Relaxed structures from a DFT study of Mg on Al's site in InAl7N8 (Cm)

They can include metastable forms and reference structures, such as a clean host or a free molecule. Learned potentials proposed many of the starting structures, and made any amorphous part.

A periodic cell (Al27In4MgN32, charge -1), relaxed in r2SCAN:
64
Lattice="-5.0701 6.3149 5.4776 5.0701 6.3149 -5.4776 -5.1002 6.3149 -5.4806" pbc="T T T"
Al -0.019 11.048 -8.194
N -0.736 9.481 -7.443
Al -2.634 9.479 -7.322
Mg -2.52 12.632 -7.319
N -0.445 12.637 -7.283
Al -2.633 15.795 -7.322
N -2.988 6.323 -5.472
N 1.924 6.322 -5.451
N -3.167 9.483 -5.454
In 0.001 9.481 -5.489
N 2.112 9.499 -5.485
In -5.074 12.637 -5.502
N -3.167 15.792 -5.453
Al -0.027 6.322 -5.44
Al -5.117 9.483 -5.44
Al -0.023 12.636 -5.44
Al -5.117 15.792 -5.44
N -2.992 12.641 -5.347
N -0.683 7.789 -4.485
Al -2.553 7.905 -4.534
Al 2.528 7.924 -4.52
N -5.754 8.016 -4.464
N -5.754 10.949 -4.466
Al -2.548 11.067 -4.5
N -0.66 11.164 -4.457
Al -2.547 14.211 -4.503
N -5.753 14.325 -4.465
N -5.753 17.259 -4.463
N 1.84 4.648 -2.787
N 1.841 7.996 -2.786
N -3.169 4.712 -2.73
Al -0.026 4.746 -2.739
Al -5.09 7.912 -2.718
N -3.169 7.931 -2.728
Al -0.025 7.897 -2.74
Al -5.102 11.039 -2.726
N -3.19 11.029 -2.689
Al -0.012 11.075 -2.717
Al -5.101 14.235 -2.724
N -3.189 14.244 -2.691
N -0.728 6.322 -1.976
N -5.806 9.479 -1.966
N -0.723 12.636 -1.962
Al -2.498 3.168 -1.827
N -0.589 3.154 -1.807
Al -2.634 6.321 -1.828
Al -2.498 9.474 -1.826
N -0.588 9.489 -1.807
Al -7.583 12.635 -1.821
N -5.662 12.636 -1.815
Al -2.612 12.637 -1.826
In -0.001 0.007 -0.001
N -3.131 6.322 0.045
In -5.067 9.478 -0.013
N -2.956 9.459 -0.006
Al -7.622 11.057 0.943
Al -2.529 4.746 0.963
N -5.728 7.796 1.022
Al -2.527 7.897 0.964
Al -2.54 11.035 0.957
N -5.753 11.169 0.993
N -3.168 4.78 2.773
Al -5.081 7.883 2.762
N -3.168 7.862 2.775

A periodic cell (Al27In4MgN32, charge +1), relaxed in r2SCAN:
64
Lattice="-5.0701 6.3149 5.4776 5.0701 6.3149 -5.4776 -5.1002 6.3149 -5.4806" pbc="T T T"
Al -0.001 11.042 -8.181
Mg -2.309 12.87 -7.512
N -0.749 9.483 -7.434
Al -2.631 15.854 -7.355
N -0.342 12.663 -7.297
Al -2.622 9.419 -7.172
N -3.167 11.883 -6.088
In -5.055 6.349 -5.48
N 1.923 6.343 -5.474
In -0.007 9.476 -5.47
N 2.089 9.524 -5.488
Al -5.12 15.803 -5.457
N -3.165 15.819 -5.469
Al -0.027 6.316 -5.432
N -3.199 9.268 -5.382
Al -5.129 9.443 -5.422
Al -0.017 12.619 -5.446
Al -2.569 10.864 -4.605
Al -2.516 7.812 -4.483
N -0.658 7.773 -4.475
Al 2.513 7.967 -4.543
N -5.76 10.941 -4.474
N -0.714 11.172 -4.472
N -5.705 14.317 -4.479
N -5.783 7.989 -4.437
Al -2.502 14.483 -4.388
N -5.752 17.276 -4.449
N 1.816 8.077 -2.818
N -3.189 11.056 -2.775
N -3.158 4.701 -2.73
Al -0.041 7.908 -2.723
Al -5.027 7.952 -2.731
N -3.148 7.95 -2.705
Al -5.109 11.051 -2.742
Al -0.024 11.092 -2.732
Al -5.124 14.233 -2.712
N -3.209 14.241 -2.708
Al -0.107 4.786 -2.591
N 1.726 4.813 -2.027
N -5.799 9.49 -1.958
N -0.716 12.645 -1.952
N -0.81 6.375 -1.948
Al -2.488 9.495 -1.855
Al -2.595 12.635 -1.873
N -0.622 3.128 -1.795
Al -2.509 3.186 -1.796
Al -2.69 6.341 -1.795
N -0.592 9.519 -1.803
Al -7.584 12.648 -1.826
N -5.662 12.638 -1.811
In 0.022 6.31 -0.045
In -5.065 9.47 -0.015
N -2.956 9.486 0.012
N -8.024 12.587 0.009
N -3.15 6.344 0.077
Al -2.451 11.096 0.742
Al -2.529 4.766 0.96
N -5.795 7.771 1.001
Al -2.503 7.901 0.964
Al -7.565 11.077 0.976
N -5.66 11.15 1.069
N -3.18 4.818 2.759
Al -5.089 7.886 2.769
N -3.172 7.918 2.76

A periodic cell (Al27In4MgN32, charge -1), relaxed in r2SCAN:
64
Lattice="-5.0701 6.3149 5.4776 5.0701 6.3149 -5.4776 -5.1002 6.3149 -5.4806" pbc="T T T"
Al -0.037 11.038 -8.208
N -0.748 9.475 -7.46
Al -2.643 9.494 -7.318
Al -2.525 12.631 -7.302
N -0.614 12.619 -7.291
Al -2.635 15.79 -7.302
N 1.934 6.304 -5.47
In -0.021 9.465 -5.497
N 2.106 9.472 -5.488
N -3.226 9.597 -5.53
In -5.089 12.626 -5.491
N -2.98 12.653 -5.471
Al -0.03 6.311 -5.448
Al -0.037 12.624 -5.444
Al -5.122 15.79 -5.442
N -3.175 15.767 -5.448
N -0.546 7.77 -4.47
Mg -2.571 7.903 -4.523
Al 2.516 7.893 -4.526
N -5.758 8.013 -4.469
N -5.772 10.947 -4.468
Al -2.567 11.058 -4.544
N -0.685 11.162 -4.473
Al -2.549 14.211 -4.524
N -5.76 14.317 -4.474
N -5.752 17.263 -4.472
N -3.192 4.72 -2.717
Al -0.026 4.757 -2.735
N 1.888 4.776 -2.738
Al -5.112 7.913 -2.711
Al -0.008 7.873 -2.729
N 1.909 7.876 -2.7
Al -5.107 11.031 -2.732
N -3.191 11.03 -2.719
Al -0.029 11.065 -2.733
Al -5.114 14.224 -2.729
N -3.196 14.225 -2.719
N -3.247 7.92 -2.568
N -0.728 6.314 -1.963
N -5.825 9.482 -1.966
N -0.726 12.631 -1.974
Al -2.51 3.159 -1.836
N -0.597 3.156 -1.837
Al -2.622 6.326 -1.816
Al -2.511 9.464 -1.811
N -0.582 9.473 -1.813
Al -7.595 12.608 -1.847
N -5.665 12.626 -1.831
Al -2.608 12.626 -1.836
N -8.061 12.521 -0.07
Al -0.022 3.175 0.022
N -3.158 6.301 0.043
In -5.064 9.471 -0.021
N -2.954 9.486 0.029
In -10.143 12.641 -0.017
Al -2.544 4.722 0.948
Al -7.624 11.043 0.939
N -5.739 7.784 1.002
Al -2.538 7.893 0.952
Al -2.525 11.064 0.951
N -5.741 11.151 1.001
N -3.19 4.735 2.738
Al -5.09 7.876 2.746
N -3.177 7.877 2.757

A periodic cell (Al27In4MgN32, charge +1), relaxed in r2SCAN:
64
Lattice="-5.0701 6.3149 5.4776 5.0701 6.3149 -5.4776 -5.1002 6.3149 -5.4806" pbc="T T T"
Al -0.025 11.048 -8.17
Al -2.629 9.49 -7.361
N -0.729 9.473 -7.386
Al 2.518 9.466 -7.321
Al -2.597 12.535 -7.269
N -0.648 12.624 -7.291
Al -2.707 15.884 -7.259
N -3.271 9.682 -5.602
N 1.825 6.329 -5.452
N 2.011 9.459 -5.482
Al -0.171 6.279 -5.377
In -0.127 9.426 -5.385
In -5.053 12.612 -5.351
N -2.964 12.662 -5.45
Al -5.082 15.8 -5.365
N -3.162 15.765 -5.411
Mg -2.899 7.93 -4.782
Al 2.497 7.891 -4.616
N -5.742 8.004 -4.53
Al -2.555 11.076 -4.549
N -0.67 11.183 -4.465
Al -2.516 14.214 -4.518
N -5.811 10.924 -4.435
N -5.764 14.331 -4.436
N -5.776 17.257 -4.423
N -0.882 7.786 -4.12
N -2.275 7.893 -2.952
N 1.906 4.727 -2.787
N -3.179 4.746 -2.718
Al 0.018 4.691 -2.712
Al -5.806 7.908 -2.719
N 2.037 7.878 -2.72
Al -5.111 11.02 -2.71
N -3.185 11.004 -2.731
Al 0.01 11.125 -2.734
Al -5.112 14.236 -2.695
N -3.209 14.225 -2.729
Al 0.07 7.869 -2.534
N -0.769 12.64 -1.966
N -0.509 6.228 -1.852
Al -2.389 6.265 -1.876
N -5.869 9.52 -1.919
Al -2.291 9.525 -1.885
Al -7.598 12.62 -1.894
N -0.642 3.14 -1.828
N -5.675 12.643 -1.786
Al -2.659 12.634 -1.844
N -0.392 9.551 -1.739
N -3.126 6.34 -0.07
N -2.922 9.46 -0.098
N -8.085 12.462 -0.128
Al -0.058 3.222 -0.013
Al -5.087 6.326 0.009
In -5.033 9.465 -0.016
In -0.003 12.564 -0.038
Al -2.571 4.741 0.91
Al -2.528 7.898 0.914
Al -7.628 11.026 0.947
Al -2.546 11.044 0.914
N -5.708 7.785 0.996
N -5.755 11.116 1.048
N -3.18 4.782 2.692
N -3.184 7.883 2.73
Al -5.109 7.88 2.752

A periodic cell (Al27In4MgN32, atomic moments summing to 0.7 μB), relaxed in r2SCAN:
64
Lattice="-5.0701 6.3149 5.4776 5.0701 6.3149 -5.4776 -5.1002 6.3149 -5.4806" pbc="T T T"
Al -0.03 11.04 -8.207
N -0.741 9.474 -7.463
Al -2.639 9.497 -7.324
Al -2.522 12.628 -7.304
N -0.606 12.621 -7.292
Al -2.63 15.795 -7.302
In -5.065 6.336 -5.493
N 1.948 6.309 -5.471
In -0.041 9.473 -5.504
N 2.093 9.464 -5.478
N -3.22 9.606 -5.533
In -5.089 12.624 -5.487
N -2.98 12.655 -5.473
N -3.169 15.773 -5.45
Al -0.031 12.627 -5.445
Al -5.114 15.788 -5.449
N -0.548 7.742 -4.473
Mg -2.595 7.93 -4.511
Al 2.526 7.89 -4.525
N -5.746 8.018 -4.47
N -5.781 10.94 -4.47
Al -2.562 11.067 -4.54
N -0.679 11.161 -4.469
Al -2.546 14.214 -4.523
N -5.755 14.319 -4.475
N -5.737 17.266 -4.478
N -3.186 4.721 -2.716
Al -0.019 4.755 -2.734
N 1.895 4.776 -2.74
Al -5.109 7.915 -2.707
Al -0.01 7.868 -2.708
N 1.912 7.878 -2.708
Al -5.101 11.025 -2.736
N -3.184 11.034 -2.719
Al -0.023 11.063 -2.728
Al -5.103 14.226 -2.735
N -3.189 14.225 -2.719
N -3.235 7.919 -2.569
N -0.725 6.307 -1.961
N -5.82 9.482 -1.963
N -0.71 12.631 -1.968
Al -7.58 12.614 -1.866
Al -2.514 3.157 -1.836
N -0.599 3.157 -1.833
Al -2.619 6.323 -1.811
Al -2.507 9.469 -1.808
N -0.578 9.469 -1.817
N -5.655 12.625 -1.838
Al -2.599 12.63 -1.838
N -8.032 12.514 -0.07
Al -0.018 3.181 0.012
N -3.156 6.304 0.045
In -5.053 9.46 -0.024
N -2.943 9.488 0.03
Al -5.074 12.601 0.008
Al -2.553 4.729 0.951
N -5.738 7.78 1.006
Al -2.533 7.895 0.952
Al -7.604 11.027 0.953
N -5.726 11.146 0.998
Al -2.522 11.067 0.95
N -3.185 4.741 2.746
Al -5.086 7.879 2.748
N -3.17 7.879 2.758

A periodic cell (Al27In4MgN32, charge -1), relaxed in r2SCAN:
64
Lattice="-5.0701 6.3149 5.4776 5.0701 6.3149 -5.4776 -5.1002 6.3149 -5.4806" pbc="T T T"
Al -0.041 11.027 -8.188
N -0.743 9.451 -7.456
Al -2.625 9.473 -7.311
Al -2.506 12.617 -7.292
Al -2.638 15.803 -7.298
N -0.63 12.509 -7.218
In -5.084 6.322 -5.48
N -2.965 6.315 -5.475
N 1.907 6.307 -5.454
N -3.162 9.476 -5.457
In -0.023 9.488 -5.5
N 2.082 9.49 -5.477
In -5.092 12.633 -5.486
N -2.988 12.633 -5.456
Al -0.035 6.312 -5.45
Al -0.043 12.608 -5.434
Al -5.121 15.791 -5.432
N -3.181 15.787 -5.435
N -5.804 8.019 -4.584
N -0.646 7.785 -4.481
Al -2.531 7.894 -4.512
Al 2.529 7.902 -4.535
N -5.756 10.944 -4.471
Al -2.557 11.053 -4.514
Al -2.547 14.21 -4.521
N -5.762 14.32 -4.467
N -5.757 17.257 -4.462
N -0.684 11.151 -4.44
N -3.187 4.72 -2.716
N 1.892 4.75 -2.716
Al -0.015 4.755 -2.733
Mg -5.115 7.908 -2.716
N -3.059 7.916 -2.712
Al -0.027 7.876 -2.724
N 1.898 7.873 -2.707
Al -5.115 11.045 -2.718
N -3.192 11.037 -2.706
Al -0.024 11.071 -2.712
Al -5.1 14.225 -2.73
N -3.184 14.23 -2.71
N -0.704 6.304 -1.96
N -0.724 12.629 -1.962
N -5.87 9.588 -1.918
Al -2.501 3.166 -1.824
N -0.583 3.169 -1.835
Al -2.599 6.326 -1.832
Al -2.489 9.466 -1.828
N -0.561 9.48 -1.799
Al -7.584 12.63 -1.83
Al -2.607 12.63 -1.822
N -5.665 12.654 -1.824
Al -0.023 3.158 0.023
N -3.15 6.316 0.031
In -5.075 9.47 -0.026
N -2.957 9.475 0.01
Al -2.536 4.736 0.958
N -5.738 7.78 1.012
Al -2.54 7.896 0.956
Al -7.613 11.053 0.956
Al -2.535 11.053 0.957
N -5.737 11.164 1.011
N -3.192 4.77 2.759
Al -5.096 7.877 2.757
N -3.181 7.876 2.766

A periodic cell (Al27In4MgN32, charge +1), relaxed in r2SCAN:
64
Lattice="-5.0701 6.3149 5.4776 5.0701 6.3149 -5.4776 -5.1002 6.3149 -5.4806" pbc="T T T"
Al -0.049 11.013 -8.209
N -0.713 9.434 -7.516
Al -2.582 9.478 -7.408
Al -2.695 15.863 -7.252
N -0.687 12.432 -7.159
Al -2.574 12.528 -7.249
N -2.92 9.584 -5.554
In -0.118 9.628 -5.561
N 2.048 9.431 -5.452
N -3.059 12.65 -5.45
In -4.962 6.372 -5.375
Al -4.827 9.52 -5.356
Al -0.043 12.633 -5.395
N -3.249 15.788 -5.431
Al -2.452 7.907 -4.691
Al 1.756 7.847 -4.554
N -0.458 7.803 -4.498
N -5.749 10.875 -4.47
Al -2.513 11.128 -4.512
Al -2.587 14.219 -4.519
N -5.781 14.317 -4.475
N -5.782 17.312 -4.477
N -0.666 11.214 -4.376
N -4.537 8.071 -4.08
N -3.266 7.934 -2.991
N 1.853 4.741 -2.752
Al -5.075 14.207 -2.753
N -3.203 4.678 -2.725
Al -0.051 4.738 -2.693
N 1.934 7.856 -2.681
Al -5.123 11.036 -2.716
N -3.203 11.06 -2.736
Al -0.033 11.094 -2.661
N -3.168 14.222 -2.7
Al -0.063 7.882 -2.65
Mg -5.662 7.89 -2.546
N -0.801 6.331 -1.972
Al -2.706 6.279 -1.885
Al -2.57 9.511 -1.888
Al -7.571 12.618 -1.901
N -5.666 12.647 -1.876
Al -2.482 3.126 -1.783
N -0.635 9.468 -1.82
N -5.935 9.666 -1.827
Al -2.609 12.637 -1.806
N -0.702 12.66 -1.827
N -0.535 3.133 -1.689
N -7.894 12.583 -0.063
N -3.166 6.303 -0.007
In -0.068 6.302 0.001
In -5.079 9.451 0.026
N -2.971 9.451 -0.044
Al -0.08 9.484 0.049
Al -5.22 12.531 -0.03
N -3.242 12.567 -0.007
Al -2.538 4.685 0.95
Al -2.548 7.881 0.927
Al -7.613 11.009 0.949
Al -2.563 11.054 0.922
N -5.772 7.781 1.052
N -5.758 11.12 1.059
N -3.218 4.764 2.737
N -3.184 7.873 2.734
Al -5.092 7.878 2.795

A periodic cell (Al27In4MgN32, atomic moments summing to 0.7 μB), relaxed in r2SCAN:
64
Lattice="-5.0701 6.3149 5.4776 5.0701 6.3149 -5.4776 -5.1002 6.3149 -5.4806" pbc="T T T"
Al -0.04 11.023 -8.184
N -0.742 9.447 -7.453
Al -2.625 9.47 -7.315
Al -2.514 12.608 -7.294
Al -2.676 15.8 -7.312
N -0.638 12.509 -7.221
In -5.077 6.324 -5.472
N -2.972 6.324 -5.477
Al -0.029 6.321 -5.468
N 1.912 6.307 -5.463
N -3.169 9.475 -5.462
In -0.024 9.498 -5.499
N 2.076 9.494 -5.486
N -2.998 12.632 -5.462
Al -0.046 12.606 -5.441
Al -5.12 15.793 -5.437
N -3.175 15.79 -5.445
N -5.817 8.041 -4.579
N -0.643 7.785 -4.49
Al -2.526 7.902 -4.517
Al 2.5 7.909 -4.546
N -5.761 10.948 -4.49
Al -2.558 11.052 -4.525
Al -2.555 14.206 -4.526
N -5.76 14.323 -4.475
N -5.752 17.268 -4.462
N -0.685 11.157 -4.437
Al -5.098 11.065 -2.756
N -3.188 4.724 -2.722
Al -0.012 4.747 -2.737
N 1.891 4.746 -2.726
Mg -5.098 7.876 -2.712
N -3.056 7.923 -2.716
Al -0.03 7.874 -2.732
N 1.9 7.868 -2.717
N -3.186 11.033 -2.713
Al -0.02 11.077 -2.711
Al -5.101 14.226 -2.736
N -3.187 14.229 -2.717
N -0.705 6.299 -1.975
N -0.72 12.643 -1.951
N -5.881 9.607 -1.926
Al -2.511 3.167 -1.833
N -0.591 3.167 -1.847
Al -2.599 6.326 -1.837
Al -2.476 9.468 -1.833
N -0.552 9.483 -1.804
Al -7.591 12.639 -1.837
N -5.67 12.642 -1.833
Al -2.609 12.633 -1.832
Al -0.021 3.177 -0.002
N -3.156 6.322 0.023
In 0.003 6.326 -0.022
In -5.066 9.459 -0.024
N -2.964 9.478 0.003
Al -2.543 4.743 0.942
Al -2.538 7.893 0.948
N -5.743 7.785 1.005
Al -7.63 11.055 0.95
Al -2.532 11.054 0.953
N -5.743 11.165 0.992
Al -5.092 7.883 2.747
N -3.184 4.774 2.752
N -3.181 7.879 2.757

A periodic cell (Al55In8MgN64, charge -1), relaxed in r2SCAN:
128
Lattice="-10.1702 -6.3149 -0.003 10.1702 -6.3149 0.003 0.0301 -6.3149 10.9582" pbc="T T T"
In -5.067 -9.48 -0.003
Al -0.026 -9.475 0.038
N 1.925 -9.474 0.024
In -10.165 -6.315 0.002
N -8.048 -6.314 0.004
Al -5.101 -6.314 0.031
N -3.153 -6.314 0.023
N 2.102 -6.315 0.004
Al 5.061 -6.314 0.041
N 7.012 -6.314 0.026
Al -0.026 -3.153 0.038
N 1.925 -3.155 0.024
In -5.067 -3.149 -0.003
Al -2.544 -11.032 0.96
Al 2.558 -11.049 0.955
N -0.655 -10.937 1.015
N -0.66 -8.008 1.018
Al -7.612 -7.895 0.952
Al -2.541 -7.894 0.957
Al 2.538 -7.892 0.953
Al 7.626 -7.911 0.963
N -5.734 -7.782 1.005
N 4.405 -7.779 1.004
N -5.734 -4.846 1.006
N 4.404 -4.849 1.004
Al -2.541 -4.734 0.957
Al 2.537 -4.737 0.953
N -0.659 -4.621 1.017
N -0.655 -1.692 1.016
N -3.227 -10.953 2.69
N 6.943 -7.991 2.693
N -8.242 -7.927 2.749
Al 5.083 -7.891 2.743
Al 5.083 -4.738 2.743
Al 0.008 -14.218 2.763
Al 5.073 -11.069 2.76
Al 0.008 -11.041 2.762
N 1.928 -11.017 2.753
Al -5.098 -7.875 2.757
N -3.181 -7.855 2.764
Al -0.008 -7.912 2.76
N 1.907 -7.91 2.765
N -3.181 -4.773 2.764
Al -0.008 -4.718 2.76
N 1.907 -4.72 2.765
N -0.705 -9.47 3.521
N -5.808 -6.314 3.52
N 4.386 -6.315 3.516
N -0.705 -3.16 3.521
Mg -2.489 -12.629 3.642
Al -2.607 -9.469 3.634
Al 7.564 -9.475 3.637
N -0.414 -12.629 3.674
Al 2.459 -12.63 3.654
Al -7.574 -9.471 3.652
N -5.666 -9.466 3.67
Al 2.597 -9.472 3.655
N 4.504 -9.478 3.674
Al -2.495 -6.314 3.653
N -0.573 -6.314 3.667
Al 2.5 -6.315 3.65
In -5.041 -12.63 5.468
Al 0.006 -12.629 5.513
N 1.969 -12.629 5.527
N -8.041 -9.471 5.484
Al -5.087 -9.475 5.513
N -3.136 -9.469 5.506
In 0.015 -9.474 5.475
N 2.129 -9.473 5.487
Al 5.083 -9.468 5.517
N 7.035 -9.475 5.509
In -5.072 -6.315 5.469
N -2.955 -6.315 5.485
Al -0.006 -6.314 5.514
N 1.944 -6.314 5.503
In 0.015 -3.155 5.475
N -2.969 -12.63 5.612
Al 2.571 -14.21 6.438
Al 7.646 -11.051 6.435
Al -7.605 -11.048 6.429
Al 2.572 -11.049 6.438
Al -2.524 -7.893 6.432
Al 2.565 -7.895 6.432
Al -2.52 -14.201 6.452
N -0.631 -14.099 6.502
N -0.631 -11.16 6.502
Al -2.519 -11.058 6.452
N -5.734 -10.937 6.492
N 4.45 -10.936 6.498
N -5.721 -8.007 6.495
N 4.436 -8.007 6.495
N -0.644 -7.777 6.495
N -0.644 -4.851 6.495
Al 0.013 -14.192 8.237
N 1.928 -14.192 8.247
N -8.245 -11.07 8.24
Al 0.012 -11.067 8.237
N 1.928 -11.067 8.247
Al -5.073 -11.029 8.23
Al 5.097 -11.032 8.239
N 7.013 -11.034 8.246
Al -5.074 -7.911 8.235
N -3.158 -7.91 8.243
Al 0.01 -7.873 8.235
N 1.925 -7.874 8.243
Al 5.097 -7.915 8.233
Al 0.01 -4.756 8.235
N -3.162 -14.237 8.261
N -3.162 -11.021 8.261
N -0.692 -12.629 9
N -5.779 -9.47 9.003
N 4.391 -9.473 9.006
N -0.691 -6.314 9.005
Al -2.473 -15.786 9.13
N -0.551 -15.791 9.142
Al 2.504 -15.788 9.134
Al -7.558 -12.629 9.131
N -5.637 -12.629 9.138
Al -2.583 -12.629 9.127
Al 2.608 -12.629 9.136
N 4.528 -12.629 9.143
Al 7.588 -12.63 9.14
Al -2.473 -9.473 9.13
N -0.551 -9.468 9.142
Al 2.504 -9.471 9.134
N -2.928 -15.776 10.946
N -2.928 -9.482 10.946
In 0.023 -12.63 10.957

A periodic cell (Al27In4MgN32, charge -1), relaxed in HSE06:
64
Lattice="-5.0701 6.3149 5.4776 5.0701 6.3149 -5.4776 -5.1002 6.3149 -5.4806" pbc="T T T"
Al -0.014 11.048 -8.198
N -0.731 9.484 -7.436
Al -2.632 9.474 -7.321
Mg -2.52 12.637 -7.313
N -0.441 12.636 -7.285
Al -2.633 15.798 -7.321
N -2.996 6.321 -5.474
N -3.17 9.479 -5.453
In -0.001 9.484 -5.487
N 2.103 9.5 -5.485
In -5.074 12.637 -5.493
N -3.17 15.793 -5.453
Al -0.033 6.322 -5.441
N 1.918 6.322 -5.447
Al -5.121 9.482 -5.441
Al -0.023 12.638 -5.443
Al -5.122 15.792 -5.441
N -3.008 12.635 -5.338
N -0.679 7.796 -4.488
Al -2.55 7.901 -4.536
Al 2.527 7.926 -4.521
N -5.752 8.009 -4.466
N -5.752 10.95 -4.465
Al -2.55 11.063 -4.502
N -0.66 11.162 -4.46
Al -2.554 14.209 -4.502
N -5.755 14.323 -4.467
N -5.753 17.264 -4.467
N 1.846 4.642 -2.786
N 1.845 8.002 -2.788
N -3.163 4.713 -2.728
Al -0.019 4.746 -2.741
Al -5.086 7.91 -2.718
N -3.163 7.932 -2.73
Al -0.019 7.898 -2.74
Al -5.102 11.035 -2.722
N -3.189 11.031 -2.689
Al -0.013 11.078 -2.719
Al -5.103 14.238 -2.725
N -3.19 14.245 -2.687
N -0.713 6.321 -1.966
N -5.802 9.475 -1.957
N -0.721 12.637 -1.954
Al -2.496 3.169 -1.824
N -0.586 3.154 -1.809
Al -2.623 6.323 -1.83
Al -2.496 9.476 -1.826
N -0.587 9.491 -1.81
Al -7.585 12.638 -1.823
N -5.662 12.637 -1.818
Al -2.613 12.637 -1.821
In -0.003 0.007 -0.001
N -3.13 6.321 0.04
In -5.072 9.475 -0.008
N -2.968 9.46 -0.009
Al -7.621 11.056 0.943
Al -2.528 4.747 0.96
N -5.733 7.798 1.016
Al -2.53 7.898 0.958
Al -2.544 11.033 0.957
N -5.75 11.163 0.99
N -3.168 4.783 2.771
Al -5.084 7.882 2.757
N -3.169 7.863 2.77

A periodic cell (Al27In4MgN32, net moment 1 μB), relaxed in HSE06:
64
Lattice="-5.0701 6.3149 5.4776 5.0701 6.3149 -5.4776 -5.1002 6.3149 -5.4806" pbc="T T T"
Al -0.031 11.041 -8.197
N -0.735 9.477 -7.44
Mg -2.561 12.637 -7.366
Al -2.634 9.471 -7.325
N -0.48 12.637 -7.261
Al -2.634 15.803 -7.325
N -2.999 6.322 -5.48
N -3.169 9.476 -5.454
In 0 9.482 -5.494
N 2.109 9.507 -5.48
N -3.169 15.798 -5.454
Al -0.035 6.322 -5.442
N 1.916 6.322 -5.447
Al -5.117 9.468 -5.45
Al -5.117 15.807 -5.45
N -3.001 12.637 -5.284
N -0.684 7.799 -4.494
Al -2.555 7.893 -4.539
Al 2.525 7.924 -4.524
N -5.756 8.01 -4.466
N -5.725 10.955 -4.476
Al -2.545 11.005 -4.466
N -0.667 11.165 -4.469
N -5.725 14.319 -4.477
Al -2.545 14.269 -4.466
N -5.756 17.264 -4.466
N 1.839 4.637 -2.788
Al -0.024 4.732 -2.755
Al -0.024 7.912 -2.755
N 1.839 8.007 -2.788
N -3.176 4.721 -2.728
Al -5.101 7.918 -2.719
N -3.176 7.923 -2.728
Al -5.1 11.041 -2.715
N -3.19 11.026 -2.68
Al -0.017 11.081 -2.718
Al -5.1 14.233 -2.715
N -3.19 14.249 -2.68
N -0.712 6.322 -1.991
N -5.805 9.483 -1.962
N -0.722 12.637 -1.957
Al -2.5 3.178 -1.818
N -0.591 3.153 -1.813
Al -2.628 6.322 -1.841
Al -2.499 9.466 -1.818
N -0.591 9.491 -1.813
Al -7.587 12.637 -1.825
N -5.664 12.637 -1.821
Al -2.61 12.637 -1.813
In -0.039 6.322 -0.05
In -0.005 0.007 -0.001
Al -5.074 6.322 0.043
N -3.117 6.322 0.037
In -5.07 9.477 -0.016
N -2.962 9.452 -0.002
Al -7.625 11.066 0.939
Al -2.53 4.748 0.963
N -5.737 7.794 1.009
Al -2.53 7.897 0.963
Al -2.545 11.035 0.953
N -5.754 11.16 0.984
N -3.168 4.783 2.763
Al -5.087 7.879 2.759
N -3.168 7.862 2.763

A periodic cell (Al27In4MgN32, charge +1), relaxed in HSE06:
64
Lattice="-5.0701 6.3149 5.4776 5.0701 6.3149 -5.4776 -5.1002 6.3149 -5.4806" pbc="T T T"
Al -0.001 11.043 -8.184
Mg -2.309 12.871 -7.505
N -0.75 9.491 -7.428
Al -2.628 15.854 -7.357
N -0.339 12.666 -7.296
Al -2.627 9.423 -7.181
N -3.181 11.894 -6.079
In -5.054 6.347 -5.483
N 1.927 6.339 -5.47
In -0.005 9.476 -5.472
N 2.086 9.526 -5.487
Al -5.116 15.803 -5.452
N -3.159 15.817 -5.469
Al -0.027 6.313 -5.429
N -3.191 9.271 -5.384
Al -5.126 9.455 -5.425
Al -0.013 12.615 -5.444
Al -2.581 10.874 -4.601
Al -2.513 7.811 -4.484
N -0.653 7.776 -4.478
Al 2.518 7.97 -4.545
N -5.764 10.944 -4.472
N -0.72 11.168 -4.478
N -5.7 14.315 -4.479
N -5.754 17.281 -4.455
N -5.776 7.992 -4.45
Al -2.501 14.487 -4.381
N 1.818 8.078 -2.822
N -3.192 11.056 -2.767
N -3.157 4.701 -2.728
N -3.15 7.943 -2.706
Al -0.041 7.91 -2.725
Al -5.031 7.953 -2.738
Al -5.113 11.052 -2.74
Al -0.031 11.09 -2.737
Al -5.13 14.239 -2.708
N -3.212 14.239 -2.708
Al -0.102 4.779 -2.594
N 1.73 4.82 -2.024
N -5.795 9.489 -1.954
N -0.8 6.371 -1.948
Al -2.489 9.49 -1.86
Al -2.597 12.636 -1.873
N -0.715 12.643 -1.947
N -0.626 3.123 -1.797
Al -2.512 3.184 -1.794
Al -2.68 6.339 -1.796
N -0.593 9.519 -1.798
Al -7.58 12.648 -1.827
N -5.658 12.64 -1.807
In 0.011 6.303 -0.038
In -5.061 9.471 -0.017
N -2.955 9.479 0.008
N -8.027 12.587 0.007
N -3.145 6.346 0.076
Al -2.45 11.088 0.731
Al -2.533 4.766 0.966
N -5.797 7.773 0.993
Al -2.5 7.9 0.971
Al -7.566 11.078 0.976
N -5.661 11.143 1.066
N -3.186 4.818 2.764
Al -5.093 7.882 2.763
N -3.177 7.913 2.763
